Relaxed structures from a DFT study of Ti substituting for Co at the coincidence interface of Si-terminated CoSi2(111) with β-Si3N4(0001)

They can include metastable forms and reference structures, such as a clean host or a free molecule. Learned potentials proposed many of the starting structures, and made any amorphous part.

A periodic cell (Co31Si64Ti), relaxed in r2SCAN:
96
Lattice="10.6311 0 0 0 10.6311 0 0 0 10.6311" pbc="T T T"
Co 7.913 2.629 0.001
Ti 5.308 2.683 0.001
Co 5.307 5.263 0
Co 10.624 5.305 0
Co 2.676 7.989 0.001
Co 7.939 7.987 0
Co 10.623 10.628 0
Si 1.303 1.326 1.328
Si 9.312 1.329 1.332
Si 1.311 3.974 1.327
Si 9.305 3.973 1.325
Si 3.975 6.642 1.333
Si 6.64 6.638 1.331
Si 1.318 6.655 1.322
Si 9.298 6.657 1.325
Si 1.299 9.287 1.334
Si 3.992 9.287 1.317
Si 6.625 9.29 1.321
Si 9.315 9.281 1.329
Si 3.894 1.234 1.417
Si 6.716 1.222 1.409
Si 3.875 4.08 1.437
Si 6.74 4.079 1.437
Co 5.308 2.631 2.608
Co 5.308 7.986 2.633
Co 10.624 2.648 2.658
Co 2.62 5.338 2.687
Co 7.994 5.338 2.687
Co 10.622 7.97 2.663
Co 2.655 10.598 2.653
Co 7.964 10.6 2.657
Si 1.32 1.313 3.99
Si 3.978 1.326 4.006
Si 6.636 1.329 4.008
Si 9.297 1.313 3.986
Si 1.31 3.977 3.998
Si 3.98 3.975 3.998
Si 6.635 3.972 3.996
Si 9.305 3.98 4.001
Si 9.309 6.648 4
Si 1.306 6.653 4.002
Si 3.986 6.654 3.99
Si 6.629 6.656 3.993
Si 1.321 9.293 3.986
Si 3.976 9.285 4.008
Si 6.64 9.282 4.005
Si 9.296 9.296 3.991
Co 2.649 2.648 5.316
Co 7.965 2.648 5.316
Co 5.308 5.305 5.316
Co 10.623 5.309 5.316
Co 2.646 7.97 5.316
Co 7.97 7.969 5.315
Co 5.308 10.628 5.315
Co 10.622 10.621 5.316
Si 1.32 1.311 6.641
Si 3.977 1.328 6.626
Si 6.638 1.326 6.624
Si 9.294 1.313 6.646
Si 1.309 3.982 6.636
Si 3.982 3.972 6.633
Si 6.632 3.974 6.637
Si 9.308 3.975 6.63
Si 1.308 6.649 6.628
Si 3.984 6.657 6.641
Si 6.632 6.654 6.639
Si 9.306 6.652 6.632
Si 1.318 9.294 6.643
Si 3.979 9.283 6.624
Si 6.638 9.285 6.624
Si 9.296 9.293 6.642
Co 2.621 5.339 7.945
Co 7.995 5.337 7.944
Co 5.306 2.631 8.024
Co 10.624 2.648 7.974
Co 5.308 7.987 7.999
Co 10.623 7.969 7.969
Co 2.651 10.598 7.974
Co 7.96 10.599 7.979
Si 3.9 1.224 9.218
Si 6.717 1.231 9.218
Si 3.873 4.081 9.197
Si 6.742 4.077 9.195
Si 1.302 1.328 9.303
Si 9.314 1.326 9.299
Si 1.312 3.972 9.303
Si 9.302 3.974 9.307
Si 3.977 6.64 9.298
Si 6.638 6.64 9.301
Si 1.315 6.658 9.31
Si 9.3 6.654 9.307
Si 1.303 9.282 9.298
Si 3.991 9.292 9.315
Si 6.629 9.282 9.309
Si 9.314 9.285 9.301
Co 2.705 2.629 10.63

A periodic cell (Co19N32Si64Ti), relaxed in r2SCAN with the first 26 atoms held:
116
Lattice="7.5171 0 0 -3.7586 6.51 0 3.7586 -2.17 27.2728" pbc="T T T"
Si 3.755 2.171 0.519
Si 0.167 2.176 0.615
Si -1.964 5.275 0.615
Si 1.785 5.571 0.615
Si 9.728 -1.459 23.218
Si 5.142 -1.187 23.218
Si 7.67 2.648 23.218
N -0.004 4.341 23.22
N 2.367 0.247 23.263
N 6.115 1.931 23.263
N 2.783 4.335 23.263
N 8.937 -1.884 24.659
N 5.17 -0.29 24.659
N 8.434 2.176 24.659
Si 2.268 1.125 24.775
Si 5.404 1.406 24.775
N 3.755 2.171 24.774
Si 3.593 3.982 24.775
Si 9.295 -1.256 26.278
Si 5.535 -0.913 26.278
Si 7.711 2.172 26.278
Si 3.755 2.171 26.638
Co 7.246 -2.151 27.038
Co 9.51 0.845 27.038
Co 5.784 1.308 27.038
Co -0.004 4.341 27.212
Si 3.698 0.014 2.102
Si 5.644 3.199 2.103
Si 1.915 3.289 2.105
Si 7.509 -0.003 2.197
Co 0.044 2.178 2.872
Co 3.755 2.168 2.865
Co -1.903 5.377 2.874
Co 1.841 5.461 2.874
Si 1.892 1.063 3.652
Si 5.646 1.11 3.652
Si -0.005 4.34 3.652
Si 3.727 4.337 3.652
Si -0.008 2.166 5.179
Si 3.753 2.166 5.173
Si -1.884 5.422 5.18
Si 1.873 5.419 5.181
Co 1.874 1.094 5.942
Co 5.621 1.074 5.941
Co 3.763 4.329 5.942
Co -0.006 4.335 5.951
Si 3.738 -0.004 6.719
Si 7.511 -0.003 6.709
Si 5.639 3.238 6.72
Si 1.88 3.264 6.721
Si 5.59 1.037 8.215
Si 1.858 1.14 8.217
Si -0.003 4.335 8.239
Si 3.815 4.321 8.217
Co 3.648 -0.015 9.048
Co 7.514 -0.003 9.007
Co 5.699 3.164 9.049
Co 1.92 3.35 9.048
Si 0.12 2.149 9.783
Si 3.756 2.167 9.846
Si -1.96 5.326 9.781
Si 1.833 5.537 9.781
Si 3.47 -0.017 11.258
Si 7.515 -0.002 11.262
Si 5.788 3.011 11.259
Si 2.008 3.506 11.258
Co 5.413 -0.641 12.203
Co 0.497 2.138 12.204
Co 5.363 5.008 12.202
Si -0.002 4.338 12.535
Ti 3.755 2.167 12.557
Si 1.799 0.574 12.923
Si 6.116 1.269 12.922
Si 3.356 4.658 12.921
Si 5.171 -1.075 14.425
Si 0.238 2.566 14.426
N -0.002 4.339 14.432
Si 5.859 5.016 14.426
N 2.352 0.215 14.552
N 6.148 1.931 14.551
N 2.767 4.361 14.551
N 5.134 -0.215 15.94
N 1.002 2.168 15.94
N 3.755 2.169 15.87
N 5.132 4.554 15.94
Si 2.38 1.157 15.967
Si 5.32 1.484 15.966
Si 3.567 3.866 15.966
Si 5.129 -1.148 17.395
N 2.363 0.219 17.414
N 6.141 1.94 17.413
Si 0.196 2.639 17.396
N -0.003 4.34 17.363
N 2.762 4.35 17.413
Si 5.942 5.017 17.396
N 3.755 2.17 18.85
N 5.156 -0.217 18.854
Si 2.382 1.142 18.877
Si 5.332 1.494 18.877
N 0.988 2.15 18.855
Si 3.552 3.873 18.877
N 5.122 4.576 18.855
Si 9.698 -1.491 20.317
Si 5.13 -1.146 20.317
N 2.362 0.22 20.334
N 6.14 1.939 20.334
Si 7.713 2.638 20.317
N -0.003 4.34 20.296
N 2.763 4.352 20.334
N 5.159 -0.227 21.773
Si 2.376 1.157 21.801
Si 5.322 1.483 21.801
N 0.977 2.154 21.773
N 3.755 2.171 21.797
Si 3.567 3.872 21.802
N 5.129 4.585 21.773

A periodic cell (Co19N32Si64Ti), relaxed in r2SCAN with the first 26 atoms held:
116
Lattice="7.5171 0 0 -3.7586 6.51 0 3.7586 -2.17 27.2728" pbc="T T T"
Si 3.755 2.171 0.519
Si 0.167 2.176 0.615
Si -1.964 5.275 0.615
Si 1.785 5.571 0.615
Si 9.728 -1.459 23.218
Si 5.142 -1.187 23.218
Si 7.67 2.648 23.218
N -0.004 4.341 23.22
N 2.367 0.247 23.263
N 6.115 1.931 23.263
N 2.783 4.335 23.263
N 8.937 -1.884 24.659
N 5.17 -0.29 24.659
N 8.434 2.176 24.659
Si 2.268 1.125 24.775
Si 5.404 1.406 24.775
N 3.755 2.171 24.774
Si 3.593 3.982 24.775
Si 9.295 -1.256 26.278
Si 5.535 -0.913 26.278
Si 7.711 2.172 26.278
Si 3.755 2.171 26.638
Co 7.246 -2.151 27.038
Co 9.51 0.845 27.038
Co 5.784 1.308 27.038
Co -0.004 4.341 27.212
Si 3.698 -0.034 2.1
Si 1.915 3.241 2.101
Si 5.642 3.156 2.094
Si 7.508 -0.056 2.192
Co 0.046 2.119 2.854
Co 3.748 2.117 2.857
Co -1.907 5.327 2.861
Co 1.84 5.407 2.857
Si 1.889 1.003 3.644
Si 5.641 1.054 3.619
Si -0.009 4.279 3.619
Si 3.722 4.279 3.635
Si 1.865 5.323 5.149
Si 0.002 2.068 5.151
Si 3.74 2.072 5.154
Si -1.893 5.319 5.154
Co 1.87 0.969 5.942
Co 5.623 0.983 5.896
Co -0.016 4.233 5.906
Co 3.748 4.236 5.925
Si 3.738 -0.124 6.687
Si 7.508 -0.113 6.695
Si 1.863 3.147 6.672
Si 5.63 3.152 6.677
Si 5.615 0.939 8.091
Si 1.862 0.932 8.216
Si -0.038 4.202 8.18
Si 3.788 4.219 8.191
Co 3.743 -0.167 9.031
Co 7.487 -0.121 9.044
Co 1.872 3.147 8.981
Co 5.657 3.071 9.01
Si 3.659 2.073 9.649
Si 1.883 5.198 9.632
Si 0.113 2.076 9.74
Si -1.939 5.26 9.748
Ti 5.616 0.922 10.624
Si 3.48 -0.205 11.315
Si 1.945 3.117 11.291
Si 5.639 3.193 11.323
Si 7.564 -0.209 11.467
Co 3.778 1.965 11.976
Co 0.12 2.023 12.171
Co 5.457 5.158 12.2
Si 0.037 4.248 12.461
Si 1.983 0.931 12.934
Si 3.644 4.039 12.905
Si 5.504 1.128 13.226
N 0.103 4.468 14.297
Si 0.164 2.594 14.425
N 2.837 4.491 14.443
Si -1.618 5.154 14.409
Si 5.27 -0.9 14.498
N 2.314 0.332 14.571
N 6.081 2.049 14.632
N 0.968 2.258 15.94
Si 3.579 3.965 15.921
N 5.172 4.619 15.915
N 5.155 -0.13 16.038
Si 2.357 1.254 15.985
N 3.728 2.265 15.96
Si 5.288 1.587 16.059
Si 5.14 -1.09 17.445
N 2.344 0.285 17.418
Si 0.191 2.711 17.415
N 0.002 4.411 17.382
N 2.783 4.427 17.399
Si 5.944 5.084 17.39
N 6.139 2.021 17.481
N 5.126 4.62 18.849
N 5.158 -0.17 18.901
Si 2.38 1.189 18.887
Si 5.33 1.542 18.92
N 0.995 2.208 18.866
N 3.755 2.212 18.884
Si 3.558 3.915 18.863
Si 9.697 -1.463 20.314
Si 5.132 -1.121 20.335
N 2.357 0.248 20.336
Si 7.717 2.671 20.33
N -0.004 4.37 20.313
N 2.766 4.379 20.333
N 6.147 1.972 20.368
N 5.157 -0.213 21.792
Si 2.377 1.169 21.805
Si 5.319 1.495 21.811
N 0.984 2.17 21.781
N 3.755 2.183 21.81
Si 3.568 3.884 21.794
N 5.128 4.6 21.772

A slab (Co19N32Si64Ti), relaxed in r2SCAN with the first 26 atoms held:
116
Lattice="7.5171 0 0 -3.7586 6.51 0 0 0 38.84" pbc="T T F"
Si 0.153 2.648 15.513
N -0.004 4.341 15.516
Si -1.548 5.051 15.513
Si 1.383 5.323 15.513
N 2.367 0.247 15.559
N 6.115 1.93 15.559
N 2.783 4.335 15.559
N 0.917 2.176 16.954
N -2.339 4.626 16.954
N 1.41 6.22 16.954
Si 2.268 1.125 17.071
Si 5.404 1.406 17.071
N 3.755 2.171 17.07
Si 3.593 3.981 17.071
Si 0.194 2.171 18.574
Si -1.982 5.254 18.574
Si 1.775 5.597 18.574
Si 3.755 2.171 18.934
Co 1.993 0.845 19.334
Co 5.784 1.308 19.334
Co 3.487 4.359 19.334
Co -0.004 4.341 19.508
Si 7.513 0.001 20.088
Si 3.926 0.006 20.184
Si 1.795 3.105 20.184
Si 5.544 3.401 20.184
N -0.003 4.341 6.496
N 2.316 0.265 6.724
N 6.125 1.877 6.724
N 2.824 4.37 6.724
Si -0.029 2.67 6.978
Si -1.438 5.198 6.977
Si 1.456 5.154 6.977
Si 2.369 1.163 8.144
Si 5.321 1.474 8.144
Si 3.575 3.875 8.144
N 3.755 2.171 8.186
N 1.012 2.252 8.244
N -2.32 4.505 8.244
N 1.297 6.265 8.244
N 2.315 0.241 9.672
N 6.146 1.888 9.672
Si 0.178 2.627 9.723
N -0.004 4.341 9.679
N 2.804 4.383 9.672
Si -1.578 5.04 9.723
Si 1.39 5.355 9.723
Si 2.382 1.146 11.143
Si 5.329 1.494 11.143
N 3.755 2.171 11.148
Si 3.554 3.872 11.143
N 0.992 2.162 11.164
N -2.388 4.569 11.164
N 1.386 6.292 11.164
N 2.36 0.224 12.619
N 6.138 1.936 12.618
Si 0.192 2.638 12.618
N -0.004 4.341 12.608
N 2.766 4.352 12.619
Si -1.576 5.023 12.618
Si 1.374 5.362 12.618
Si 2.376 1.156 14.087
Si 5.322 1.484 14.087
N 0.976 2.151 14.074
N 3.755 2.171 14.099
Si 3.566 3.872 14.087
N -2.389 4.587 14.074
N 1.403 6.284 14.074
Si 1.888 1.031 21.674
Si 5.675 1.133 21.672
Si 3.697 4.36 21.673
Si -0.005 4.345 21.768
Co 3.811 0.014 22.446
Co 7.511 0.003 22.441
Co 1.854 3.203 22.443
Co 5.596 3.305 22.446
Si -0.042 2.172 23.225
Si 3.754 2.173 23.227
Si 1.894 5.396 23.225
Si -1.868 5.46 23.226
Si 3.772 0.007 24.754
Si 7.51 0.008 24.752
Si 1.861 3.244 24.752
Si 5.621 3.281 24.755
Co -0.032 2.175 25.515
Co 3.751 2.178 25.532
Co 1.888 5.411 25.514
Co -1.876 5.458 25.517
Si 1.859 1.11 26.296
Si 5.626 1.072 26.295
Si -0.007 4.348 26.299
Si 3.772 4.351 26.297
Si -0.062 2.161 27.8
Si 3.752 2.18 27.834
Si 1.914 5.396 27.799
Si -1.874 5.492 27.8
Co 5.585 1.014 28.613
Co 1.828 1.174 28.615
Co -0.009 4.348 28.609
Co 3.845 4.348 28.616
Si 3.643 0.007 29.361
Si -1.828 3.167 29.364
Si 1.924 3.359 29.359
Si 7.511 0.008 29.46
Si 5.454 0.858 30.868
Si 1.76 1.368 30.87
Si 4.049 4.314 30.869
Si -0.005 4.35 30.875
Co 3.339 0.006 31.674
Co -1.671 2.906 31.676
Co 2.079 3.628 31.669
Ti -0.006 0.01 32.205
Si 3.754 2.18 32.228
Si 0.359 2.508 32.521
Si -1.781 4.959 32.519
Si 1.411 5.584 32.52

A slab (Co19N32Si64Ti), relaxed in r2SCAN with the first 26 atoms held:
116
Lattice="7.5171 0 0 -3.7586 6.51 0 0 0 38.84" pbc="T T F"
Si 0.153 2.648 15.513
N -0.004 4.341 15.516
Si -1.548 5.051 15.513
Si 1.383 5.323 15.513
N 2.367 0.247 15.559
N 6.115 1.93 15.559
N 2.783 4.335 15.559
N 0.917 2.176 16.954
N -2.339 4.626 16.954
N 1.41 6.22 16.954
Si 2.268 1.125 17.071
Si 5.404 1.406 17.071
N 3.755 2.171 17.07
Si 3.593 3.981 17.071
Si 0.194 2.171 18.574
Si -1.982 5.254 18.574
Si 1.775 5.597 18.574
Si 3.755 2.171 18.934
Co 1.993 0.845 19.334
Co 5.784 1.308 19.334
Co 3.487 4.359 19.334
Co -0.004 4.341 19.508
Si 7.513 0.001 20.088
Si 3.926 0.006 20.184
Si 1.795 3.105 20.184
Si 5.544 3.401 20.184
N -0.004 4.34 6.498
N 2.316 0.264 6.725
N 6.125 1.878 6.725
N 2.823 4.37 6.725
Si -0.029 2.67 6.979
Si -1.438 5.198 6.978
Si 1.456 5.154 6.978
Si 2.369 1.163 8.145
Si 5.32 1.474 8.145
Si 3.575 3.875 8.145
N 3.755 2.171 8.188
N 1.012 2.252 8.245
N -2.321 4.505 8.245
N 1.297 6.265 8.245
N 2.315 0.241 9.673
N 6.146 1.888 9.673
Si 0.178 2.627 9.724
N -0.004 4.341 9.68
N 2.804 4.382 9.673
Si -1.579 5.04 9.724
Si 1.389 5.355 9.724
Si 2.382 1.146 11.144
Si 5.329 1.494 11.144
N 3.755 2.171 11.149
Si 3.554 3.872 11.144
N 0.991 2.161 11.165
N -2.389 4.568 11.165
N 1.386 6.292 11.165
N 2.36 0.224 12.619
N 6.138 1.937 12.619
Si 0.192 2.638 12.618
N -0.004 4.341 12.609
N 2.766 4.352 12.619
Si -1.576 5.023 12.618
Si 1.373 5.362 12.618
Si 2.377 1.156 14.087
Si 5.322 1.484 14.087
N 0.976 2.151 14.075
N 3.755 2.171 14.099
Si 3.565 3.872 14.087
N -2.39 4.587 14.075
N 1.402 6.284 14.074
Si 1.888 1.034 21.676
Si 5.676 1.129 21.673
Si 3.699 4.36 21.675
Si 0 4.345 21.769
Co 3.809 0.014 22.446
Co 7.51 0.003 22.441
Co 1.859 3.207 22.449
Co 5.6 3.3 22.439
Si -0.036 2.171 23.223
Si 3.758 2.173 23.227
Si 1.891 5.401 23.234
Si -1.87 5.455 23.217
Si 5.629 3.269 24.748
Si 3.763 0.009 24.756
Si 7.505 0.007 24.753
Si 1.873 3.257 24.764
Co -0.021 2.177 25.512
Co 3.77 2.177 25.534
Co -1.886 5.432 25.497
Co 1.872 5.434 25.53
Si 1.868 1.09 26.25
Si 5.642 1.089 26.343
Si -0.013 4.348 26.303
Si 3.754 4.354 26.297
Si -0.006 2.18 27.805
Si 3.792 2.185 27.832
Si -1.911 5.431 27.791
Si 1.858 5.454 27.821
Co 1.9 1.094 28.519
Co -0.034 4.353 28.613
Co 3.723 4.361 28.607
Co 5.675 1.102 28.708
Si 1.849 3.241 29.325
Si 3.774 0.012 29.367
Si 5.594 3.288 29.421
Si 0.042 0.007 29.457
Si 1.937 1.084 30.725
Si -0.049 4.348 30.862
Si 3.587 4.332 30.866
Si 5.679 1.121 31.033
Co 1.739 3.133 31.641
Co 3.724 0.019 31.708
Co 5.475 3.436 31.75
Si 3.698 2.199 32.255
Ti -3.39 6.436 32.284
Si 1.8 5.324 32.383
Si -0.214 2.417 32.5
Si -1.245 5.128 32.895
